Relaxed structures: P42/mnm RuIn3(101) on Fd-3m Ge(110)

1 cell of RuIn3(101) on 3 of Ge(110), with [010] along [1-1-2]; the film is strained by −1.1% and −3.0% in the plane and +1.4% along its normal. The learned potential PET-MAD placed the film on the substrate, for up to three pairs of terminations. DFT then relaxed up to 6 Å on each side of the interface, with the rest of the substrate held and the rest of the film rigid, and the same atoms of each slab alone.

The interface (66 Ge, 6 H, 60 In and 20 Ru atoms), relaxed in r2SCAN+rVV10:
152
Lattice="4.0008 5.658 0 -8.0016 5.658 0 0 0 61.44" pbc="T T F"
H 0.011 1.942 6.922
H -6 5.136 6.918
H -1.999 5.136 6.918
H 2.002 5.136 6.918
H -3.99 7.6 6.922
H 0.011 7.6 6.922
Ge -3.997 2.852 8.164
Ge 0.004 2.852 8.164
Ge -1.997 4.229 8.164
Ge 2.004 4.229 8.164
Ge -3.997 8.509 8.164
Ge -1.997 9.887 8.164
Ge 0.004 1.418 10.135
Ge -5.998 5.659 10.135
Ge -1.997 5.659 10.135
Ge 2.004 5.659 10.135
Ge -3.997 7.076 10.135
Ge 0.004 7.076 10.135
Ge -3.999 2.829 12.137
Ge 0.002 2.829 12.137
Ge -5.999 4.246 12.137
Ge -1.998 4.246 12.137
Ge 2.003 4.246 12.137
Ge -3.999 8.487 12.137
Ge 0 1.415 14.138
Ge -6.001 5.658 14.138
Ge -2 5.658 14.138
Ge 2 5.658 14.138
Ge -4.001 7.072 14.138
Ge 0 7.072 14.138
Ge -4.001 2.829 16.138
Ge 0 2.829 16.138
Ge -6.001 4.244 16.138
Ge -2 4.244 16.138
Ge 2 4.244 16.138
Ge -4.001 8.487 16.138
Ge 0 1.415 18.139
Ge -6.001 5.658 18.139
Ge -2 5.658 18.139
Ge 2 5.658 18.139
Ge -4.001 7.072 18.139
Ge 0 7.072 18.139
Ge -4.001 2.829 20.139
Ge 0 2.829 20.139
Ge -6.001 4.244 20.139
Ge -2 4.244 20.139
Ge 2 4.244 20.139
Ge -4.001 8.487 20.139
Ge 0 1.415 22.14
Ge -6.001 5.658 22.14
Ge -2 5.658 22.14
Ge 2 5.658 22.14
Ge -4.001 7.072 22.14
Ge 0 7.072 22.14
Ge 0.001 2.864 24.086
Ge 1.996 4.258 24.125
Ge -4.012 8.511 24.106
Ge -5.989 4.243 24.184
Ge -2.008 4.276 24.165
Ge 0.008 8.477 24.205
Ge 0.075 1.259 25.916
Ge -4.046 7.069 26.045
Ge 1.963 5.737 26.088
Ge -2 5.756 26.13
Ge -5.941 5.512 26.32
Ge -0.006 7.197 26.338
Ge -0.107 3.119 27.537
Ge 2.023 4.261 28.03
Ge -3.982 8.448 28.047
Ge -2.154 4.351 28.131
Ge -2.045 9.89 28.618
Ge 0.041 8.313 28.709
In 0.13 1.326 29.349
In -0.071 5.07 29.748
In -4.433 6.629 29.863
Ru -6.555 5.393 30.872
Ru 0.635 7.277 30.915
In 2.72 5.429 31.274
In -4.395 3.916 31.474
In -1.366 3.079 31.622
In -3.353 8.728 31.722
In 1.59 2.265 32.098
In -1.622 6.274 32.095
Ru 0.514 4.642 32.53
Ru -4.221 6.392 32.57
In -6.463 5.329 33.718
In 0.864 7.109 33.701
In -3.479 4.589 34.317
In 2.492 4.556 34.284
In -0.549 3.808 34.825
In -3.781 7.698 34.846
Ru -2.765 2.737 36.017
Ru -3.524 10.138 36.018
In -0.546 1.203 36.428
In -1.329 8.598 36.445
In -5.556 6.029 36.832
In 0.446 6.027 36.834
In 2.223 3.455 37.222
In -2.552 5.191 37.233
Ru -0.34 3.65 37.642
Ru -3.581 7.571 37.643
In -2.599 2.591 38.828
In -3.349 10.029 38.834
In 0.367 1.836 39.397
In -1.632 7.497 39.395
In 0.09 4.961 39.948
In -4.656 6.734 39.954
Ru -6.918 5.674 41.137
Ru 0.325 7.416 41.139
In -4.699 4.139 41.548
In 2.52 5.876 41.565
In -1.707 3.308 41.953
In -3.706 8.963 41.955
In -1.929 6.391 42.343
In 1.297 2.469 42.354
Ru 0.268 4.849 42.764
Ru -4.493 6.586 42.763
In -6.751 5.527 43.948
In 0.5 7.307 43.955
In -3.785 4.772 44.517
In 2.217 4.776 44.515
In -0.807 4.012 45.075
In -4.063 7.897 45.068
Ru -3.069 2.952 46.258
Ru -3.828 10.352 46.259
In -0.85 1.417 46.669
In -1.632 8.812 46.686
In -5.859 6.244 47.073
In 0.143 6.242 47.075
In 1.92 3.67 47.464
In -2.856 5.405 47.475
Ru -0.644 3.865 47.883
Ru -3.884 7.785 47.885
In -2.902 2.805 49.069
In -3.652 10.243 49.075
In 0.071 2.055 49.625
In -1.933 7.717 49.657
In -4.941 6.955 50.147
In -0.277 5.108 50.197
Ru -7.17 5.85 51.291
Ru 0.067 7.603 51.325
In 2.269 6.074 51.635
In -4.881 4.321 51.818
In -3.879 9.142 52.283
In -2.006 3.455 52.545
In 0.987 2.594 52.622
In -2.211 6.505 52.649
Ru -4.807 6.778 52.802
Ru 0.089 5.021 52.883
In 0.327 7.298 54.235
In -6.701 5.64 54.292
In 2.329 4.787 54.481

The strained slab of P42/mnm RuIn3(101) alone (60 In and 20 Ru atoms), relaxed in r2SCAN+rVV10:
80
Lattice="4.0008 5.658 0 -8.0016 5.658 0 0 0 38.4" pbc="T T F"
In 0.288 1.939 6.682
In 0.298 4.91 6.939
In -4.627 6.676 6.97
Ru -6.631 5.59 8.252
Ru 0.635 7.244 8.286
In -4.455 3.963 8.499
In 2.768 5.628 8.522
In -3.376 8.769 8.674
In -1.464 3.244 8.893
In -1.639 6.33 9.337
In 1.596 2.359 9.504
Ru 0.529 4.728 9.826
Ru -4.215 6.459 9.77
In -6.428 5.29 10.934
In 0.844 7.176 10.976
In -3.459 4.623 11.494
In 2.549 4.636 11.515
In -0.519 3.857 12.087
In -3.738 7.752 12.051
Ru -2.729 2.785 13.259
Ru -3.488 10.185 13.26
In -0.51 1.251 13.67
In -1.293 8.645 13.687
In -5.52 6.077 14.074
In 0.482 6.075 14.076
In 2.259 3.503 14.464
In -2.516 5.238 14.476
Ru -0.304 3.698 14.884
Ru -3.545 7.619 14.886
In -2.563 2.639 16.07
In -3.313 10.077 16.076
In 0.403 1.884 16.639
In -1.596 7.545 16.637
In 0.125 5.009 17.19
In -4.62 6.781 17.196
Ru -6.882 5.722 18.38
Ru 0.361 7.464 18.381
In -4.663 4.187 18.79
In 2.556 5.924 18.807
In -1.671 3.355 19.195
In -3.671 9.011 19.197
In 1.333 2.517 19.596
In -1.894 6.439 19.585
Ru 0.304 4.897 20.006
Ru -4.457 6.634 20.005
In -6.715 5.575 21.19
In 0.536 7.355 21.197
In -3.749 4.82 21.759
In 2.253 4.824 21.757
In -0.771 4.06 22.317
In -4.027 7.945 22.311
Ru -3.033 3 23.5
Ru -3.792 10.4 23.502
In -0.814 1.465 23.911
In -1.597 8.86 23.928
In -5.824 6.292 24.315
In 0.178 6.29 24.317
In 1.955 3.718 24.706
In -2.82 5.453 24.717
Ru -0.608 3.913 25.125
Ru -3.849 7.833 25.127
In -2.866 2.853 26.311
In -3.617 10.291 26.317
In 0.107 2.103 26.867
In -1.898 7.764 26.899
In -0.242 5.156 27.439
In -4.905 7.003 27.389
Ru -7.135 5.898 28.533
Ru 0.103 7.651 28.567
In 2.305 6.122 28.877
In -4.845 4.369 29.06
In -3.844 9.19 29.525
In -1.97 3.503 29.787
In 1.023 2.642 29.864
In -2.175 6.553 29.891
Ru -4.771 6.826 30.044
Ru 0.125 5.069 30.125
In -6.665 5.688 31.535
In 0.363 7.346 31.477
In 2.365 4.835 31.724

The interface (66 Ge, 6 H, 60 In and 20 Ru atoms), relaxed in r2SCAN+rVV10:
152
Lattice="4.0008 5.658 0 -8.0016 5.658 0 0 0 61.44" pbc="T T F"
H 0.011 1.942 6.718
H -6 5.136 6.714
H -1.999 5.136 6.714
H 2.002 5.136 6.714
H -3.99 7.6 6.718
H 0.011 7.6 6.718
Ge -3.997 2.852 7.96
Ge 0.004 2.852 7.96
Ge -1.997 4.229 7.96
Ge 2.004 4.229 7.96
Ge -3.997 8.509 7.96
Ge -1.997 9.887 7.96
Ge 0.004 1.418 9.931
Ge -5.998 5.659 9.931
Ge -1.997 5.659 9.931
Ge 2.004 5.659 9.931
Ge -3.997 7.076 9.931
Ge 0.004 7.076 9.931
Ge -3.999 2.829 11.933
Ge 0.002 2.829 11.933
Ge -5.999 4.246 11.933
Ge -1.998 4.246 11.933
Ge 2.003 4.246 11.933
Ge -3.999 8.487 11.933
Ge 0 1.415 13.934
Ge -6.001 5.658 13.934
Ge -2 5.658 13.934
Ge 2 5.658 13.934
Ge -4.001 7.072 13.934
Ge 0 7.072 13.934
Ge -4.001 2.829 15.934
Ge 0 2.829 15.934
Ge -6.001 4.244 15.934
Ge -2 4.244 15.934
Ge 2 4.244 15.934
Ge -4.001 8.487 15.934
Ge 0 1.415 17.935
Ge -6.001 5.658 17.935
Ge -2 5.658 17.935
Ge 2 5.658 17.935
Ge -4.001 7.072 17.935
Ge 0 7.072 17.935
Ge -4.001 2.829 19.935
Ge 0 2.829 19.935
Ge -6.001 4.244 19.935
Ge -2 4.244 19.935
Ge 2 4.244 19.935
Ge -4.001 8.487 19.935
Ge 0 1.415 21.936
Ge -6.001 5.658 21.936
Ge -2 5.658 21.936
Ge 2 5.658 21.936
Ge -4.001 7.072 21.936
Ge 0 7.072 21.936
Ge 0.002 2.814 23.921
Ge -1.992 4.218 23.902
Ge 1.997 4.207 23.881
Ge -6.013 4.253 24.001
Ge -3.996 8.454 23.961
Ge -0.015 8.486 23.98
Ge 1.922 5.812 25.712
Ge -1.961 5.66 25.841
Ge 0.034 1.334 25.885
Ge -4.007 6.973 25.927
Ge -6 5.53 26.136
Ge -0.064 7.215 26.117
Ge 2.102 3.95 27.33
Ge -0.029 2.812 27.826
Ge -2.028 4.279 27.843
Ge -3.855 8.373 27.932
Ge -3.964 2.836 28.415
Ge -6.051 4.413 28.508
In 1.86 5.743 29.141
In -5.945 7.649 29.543
In -1.58 6.099 29.66
Ru -6.645 5.445 30.717
Ru 0.545 7.329 30.67
In -0.729 1.628 31.073
In -1.614 8.806 31.275
In -4.644 9.639 31.412
In -2.656 3.994 31.516
In 0.402 4.797 31.888
In -4.389 6.447 31.892
Ru 1.477 2.422 32.328
Ru -1.789 6.328 32.369
In -6.877 5.611 33.497
In 0.453 7.387 33.515
In -0.5 2.505 34.077
In -2.538 8.132 34.114
In -2.214 5.019 34.642
In -5.47 8.928 34.621
Ru -2.484 2.573 35.815
Ru -3.256 9.982 35.816
In -4.67 4.154 36.226
In 2.562 5.881 36.242
In -6.452 6.697 36.63
In -0.453 6.697 36.632
In -0.242 3.592 37.031
In -3.47 7.515 37.02
Ru 2.345 3.415 37.441
Ru -2.432 5.164 37.44
In -2.678 2.681 38.626
In -3.417 10.111 38.632
In -4.378 5.226 39.194
In 1.626 5.228 39.193
In -1.339 6.006 39.746
In -6.088 7.78 39.752
Ru -6.333 5.295 40.935
Ru 0.897 7.046 40.937
In -0.518 1.217 41.346
In -1.287 8.602 41.363
In -2.299 3.761 41.751
In -4.302 9.419 41.753
In 0.683 4.579 42.141
In -4.091 6.314 42.152
Ru -1.504 6.137 42.562
Ru -6.281 7.885 42.56
In -6.527 5.403 43.746
In 0.736 7.175 43.752
In -0.225 2.29 44.315
In -2.223 7.95 44.313
In -1.935 4.844 44.873
In -5.188 8.727 44.866
Ru -2.18 2.358 46.056
Ru -2.952 9.768 46.057
In -4.367 3.939 46.467
In 2.866 5.666 46.484
In -6.148 6.483 46.871
In -0.149 6.483 46.873
In 0.062 3.377 47.272
In -3.166 7.301 47.261
Ru -2.128 4.949 47.681
Ru -5.353 8.859 47.682
In -2.374 2.466 48.867
In -3.113 9.897 48.873
In -4.09 5.016 49.429
In 1.955 5.001 49.47
In -1.041 5.8 49.947
In -5.741 7.609 49.951
Ru -6.068 5.118 51.135
Ru 1.152 6.827 51.143
In -1.086 8.39 51.543
In -0.262 0.988 51.703
In -1.986 3.55 51.754
In -3.939 9.304 52.375
In 0.998 4.339 52.461
In -3.911 5.949 52.54
Ru -5.929 7.636 52.51
Ru -1.24 5.87 52.812
In 0.808 7.248 53.897
In -2.285 7.793 54.57
In -1.832 4.084 54.679

The strained slab of P42/mnm RuIn3(101) alone (60 In and 20 Ru atoms), relaxed in r2SCAN+rVV10:
80
Lattice="4.0008 5.658 0 -8.0016 5.658 0 0 0 40.32" pbc="T T F"
In -5.582 5.137 7.228
In -3.031 3.53 7.285
In -1.311 5.89 7.933
In -0.942 1.484 9.059
Ru 0.483 7.376 9.191
Ru -6.796 5.697 9.467
In -1.783 8.792 9.539
In -4.811 9.629 9.64
In -4.338 6.591 10.12
In -2.688 3.958 10.238
In 0.428 4.796 10.221
Ru 1.355 2.246 10.648
Ru -1.847 6.324 10.783
In 0.382 7.317 11.973
In -6.915 5.572 12.064
In -0.583 2.507 12.429
In -2.574 8.096 12.54
In -5.542 8.912 12.99
In -2.259 5.027 13.109
Ru -2.525 2.521 14.257
Ru -3.296 9.931 14.258
In -4.711 4.102 14.668
In 2.522 5.829 14.685
In -6.493 6.646 15.072
In -0.494 6.646 15.074
In -0.283 3.54 15.473
In -3.511 7.464 15.462
Ru 2.304 3.364 15.883
Ru -2.473 5.112 15.882
In -2.719 2.63 17.068
In -3.458 10.06 17.074
In -4.419 5.174 17.637
In 1.585 5.177 17.635
In -1.38 5.954 18.188
In -6.129 7.729 18.194
Ru -6.373 5.243 19.377
Ru 0.856 6.995 19.379
In -0.559 1.165 19.788
In -1.328 8.551 19.805
In -2.34 3.709 20.193
In -4.343 9.367 20.195
In 0.642 4.527 20.583
In -4.132 6.262 20.594
Ru -1.545 6.085 21.004
Ru -6.322 7.834 21.003
In -6.568 5.351 22.188
In 0.695 7.123 22.195
In -0.266 2.238 22.757
In -2.264 7.898 22.755
In -1.976 4.793 23.315
In -5.229 8.676 23.308
Ru -2.221 2.307 24.498
Ru -2.993 9.716 24.499
In -4.408 3.887 24.909
In 2.825 5.614 24.926
In -6.189 6.431 25.313
In -0.19 6.431 25.315
In 0.021 3.326 25.715
In -3.207 7.249 25.704
Ru -2.169 4.897 26.123
Ru -5.394 8.807 26.125
In -2.415 2.415 27.309
In -3.154 9.845 27.315
In 1.914 4.949 27.913
In -4.131 4.965 27.872
In -1.082 5.748 28.389
In -5.781 7.558 28.393
Ru -6.109 5.066 29.577
Ru 1.111 6.776 29.585
In -1.127 8.338 29.985
In -0.303 0.937 30.145
In -2.027 3.499 30.197
In -3.98 9.252 30.817
In 0.957 4.288 30.903
In -3.952 5.897 30.982
Ru -5.97 7.585 30.952
Ru -1.281 5.818 31.255
In 0.768 7.196 32.339
In -2.326 7.742 33.012
In -1.873 4.033 33.121

The interface (66 Ge, 6 H, 60 In and 20 Ru atoms), relaxed in r2SCAN+rVV10:
152
Lattice="4.0008 5.658 0 -8.0016 5.658 0 0 0 61.44" pbc="T T F"
H -6 5.136 6.846
H -1.999 5.136 6.846
H 2.002 5.136 6.846
H 0.011 1.942 6.85
H -3.99 7.6 6.85
H 0.011 7.6 6.85
Ge -3.997 2.852 8.092
Ge 0.004 2.852 8.092
Ge -1.997 4.229 8.092
Ge 2.004 4.229 8.092
Ge -3.997 8.509 8.092
Ge -1.997 9.887 8.092
Ge 0.004 1.418 10.063
Ge -5.998 5.659 10.064
Ge -1.997 5.659 10.064
Ge 2.004 5.659 10.064
Ge -3.997 7.076 10.063
Ge 0.004 7.076 10.063
Ge -3.999 2.829 12.066
Ge 0.002 2.829 12.066
Ge -5.999 4.246 12.066
Ge -1.998 4.246 12.066
Ge 2.003 4.246 12.066
Ge -3.999 8.487 12.066
Ge 0 1.415 14.067
Ge -6.001 5.658 14.067
Ge -2 5.658 14.067
Ge 2 5.658 14.067
Ge -4.001 7.072 14.067
Ge 0 7.072 14.067
Ge -4.001 2.829 16.067
Ge 0 2.829 16.067
Ge -6.001 4.244 16.067
Ge -2 4.244 16.067
Ge 2 4.244 16.067
Ge -4.001 8.487 16.067
Ge 0 1.415 18.067
Ge -6.001 5.658 18.067
Ge -2 5.658 18.067
Ge 2 5.658 18.067
Ge -4.001 7.072 18.067
Ge 0 7.072 18.067
Ge -4.001 2.829 20.068
Ge 0 2.829 20.068
Ge -6.001 4.244 20.068
Ge -2 4.244 20.068
Ge 2 4.244 20.068
Ge -4.001 8.487 20.068
Ge 0 1.415 22.068
Ge -6.001 5.658 22.068
Ge -2 5.658 22.068
Ge 2 5.658 22.068
Ge -4.001 7.072 22.068
Ge 0 7.072 22.068
Ge -4.008 8.535 24.005
Ge -3.988 2.821 24.076
Ge -0.001 2.796 24.067
Ge -1.982 4.223 24.055
Ge 1.982 4.247 24.104
Ge -5.991 4.268 24.107
Ge -2.075 5.694 25.993
Ge 0.008 6.979 26.035
Ge -4.011 7.133 25.959
Ge -0.038 1.409 26.094
Ge -5.976 5.68 26.139
Ge 1.993 5.543 26.228
Ge -3.743 2.946 27.814
Ge -0.118 3.061 27.951
Ge -3.766 8.367 28.024
Ge -5.857 4.263 28.208
Ge -2.019 4.684 28.204
Ge 2.261 4.139 28.422
In 0.079 0.3 29.358
In -4.698 6.681 29.882
Ru -3.973 4.069 29.967
Ru 0.942 2.678 30.127
In -1.697 2.811 30.503
In -0.566 7.532 31.241
In -4.944 9.225 31.449
In -5.98 4.434 31.668
In 0.317 4.679 31.711
In -2.85 5.21 32.288
In 0.496 1.376 32.433
Ru -0.61 6.283 33.537
Ru -3.799 10.206 33.576
In 2.002 6.125 33.954
In -2.793 7.812 33.978
In -3.788 3.002 34.336
In -5.792 8.686 34.46
In -0.823 3.82 34.684
In -5.565 5.568 34.744
Ru 0.239 1.459 35.159
Ru -2.986 5.369 35.16
In -4.008 10.293 36.345
In -0.746 6.407 36.351
In -1.707 1.522 36.914
In -3.705 7.182 36.912
In 1.332 2.302 37.465
In -3.417 4.076 37.471
Ru 0.339 7.248 38.654
Ru -4.434 9 38.656
In 1.384 4.898 39.082
In -1.848 8.829 39.065
In -7.63 5.715 39.47
In -1.631 5.715 39.472
In -1.42 2.609 39.871
In -4.648 6.533 39.86
Ru 1.167 2.433 40.281
Ru -3.61 4.181 40.28
In 0.145 7.357 41.465
In -4.595 9.129 41.472
In -5.556 4.243 42.034
In 0.448 4.245 42.032
In 0.736 1.14 42.592
In -2.517 5.023 42.586
Ru -0.281 6.064 43.776
Ru -3.51 9.97 43.775
In 2.305 5.893 44.186
In -2.465 7.62 44.203
In -3.477 2.778 44.59
In -5.48 8.436 44.593
In -0.495 3.596 44.981
In -5.269 5.331 44.992
Ru 0.543 1.245 45.4
Ru -2.682 5.154 45.402
In -0.442 6.192 46.592
In -3.704 10.078 46.586
In -1.403 1.307 47.155
In -3.401 6.967 47.153
In -3.113 3.861 47.713
In -6.366 7.745 47.706
Ru 0.642 7.034 48.896
Ru -4.13 8.785 48.897
In 1.653 4.671 49.35
In -1.556 8.593 49.321
In -7.341 5.497 49.676
In -1.313 5.498 49.707
In -1.143 2.395 50.118
In -4.37 6.323 50.089
Ru 1.436 2.21 50.475
Ru -3.323 3.974 50.504
In -4.314 8.95 51.633
In 0.421 7.197 51.763
In 0.629 3.824 52.415
In -5.166 4.146 52.383
In -2.23 4.96 52.705
In -6.987 6.499 52.765
Ru -0.116 5.832 53.839
Ru -3.336 9.771 53.867
In 2.446 5.599 54.266
In -1.816 7.685 54.488
In -5.116 7.973 54.545

The strained slab of P42/mnm RuIn3(101) alone (60 In and 20 Ru atoms), relaxed in r2SCAN+rVV10:
80
Lattice="4.0008 5.658 0 -8.0016 5.658 0 0 0 38.4" pbc="T T F"
In -0.205 0.281 6.655
In -1.581 3.232 6.776
In -4.92 6.608 7.151
Ru 0.907 2.522 7.342
Ru -3.905 4.22 7.358
In -4.997 9.367 8.421
In -0.127 7.568 8.461
In -2.046 9.932 8.828
In 0.186 4.525 8.888
In -2.815 5.207 9.486
In 0.44 1.317 9.601
Ru -0.595 6.243 10.702
Ru -3.837 10.145 10.734
In -2.782 7.779 11.147
In 1.982 6.032 11.159
In -3.81 2.963 11.554
In -5.799 8.608 11.564
In -0.826 3.784 11.9
In -5.592 5.509 11.881
Ru 0.219 1.418 12.333
Ru -3.006 5.328 12.334
In -0.766 6.366 13.525
In -4.028 10.252 13.518
In -1.727 1.48 14.087
In -3.725 7.14 14.085
In 1.312 2.26 14.638
In -3.437 4.035 14.645
Ru 0.319 7.207 15.828
Ru -4.454 8.958 15.829
In -1.868 8.787 16.239
In 1.364 4.857 16.256
In -7.65 5.673 16.643
In -1.651 5.673 16.645
In -1.441 2.568 17.045
In -4.668 6.491 17.034
Ru 1.146 2.391 17.455
Ru -3.63 4.139 17.453
In 0.125 7.315 18.639
In -4.615 9.087 18.645
In -5.576 4.202 19.208
In 0.428 4.204 19.206
In 0.716 1.098 19.765
In -2.538 4.982 19.759
Ru -3.53 9.929 20.949
Ru -0.301 6.022 20.95
In 2.285 5.851 21.36
In -2.485 7.578 21.376
In -3.498 2.737 21.764
In -5.5 8.395 21.766
In -0.516 3.555 22.154
In -5.29 5.29 22.165
Ru 0.522 1.203 22.574
Ru -2.703 5.113 22.575
In -0.462 6.151 23.766
In -3.724 10.037 23.759
In -1.424 1.266 24.328
In -3.421 6.926 24.326
In -3.133 3.82 24.886
In -6.387 7.703 24.88
Ru 0.622 6.992 26.069
Ru -4.15 8.744 26.071
In 1.632 4.63 26.523
In -1.576 8.551 26.495
In -7.361 5.456 26.849
In -1.334 5.456 26.88
In -1.163 2.354 27.291
In -4.39 6.281 27.263
Ru 1.416 2.168 27.648
Ru -3.344 3.933 27.678
In -4.334 8.908 28.806
In 0.4 7.156 28.936
In 0.609 3.782 29.588
In -5.186 4.105 29.557
In -2.25 4.918 29.878
In -7.007 6.458 29.939
Ru -0.136 5.791 31.013
Ru -3.357 9.729 31.041
In 2.426 5.558 31.439
In -1.837 7.643 31.662
In -5.136 7.931 31.719
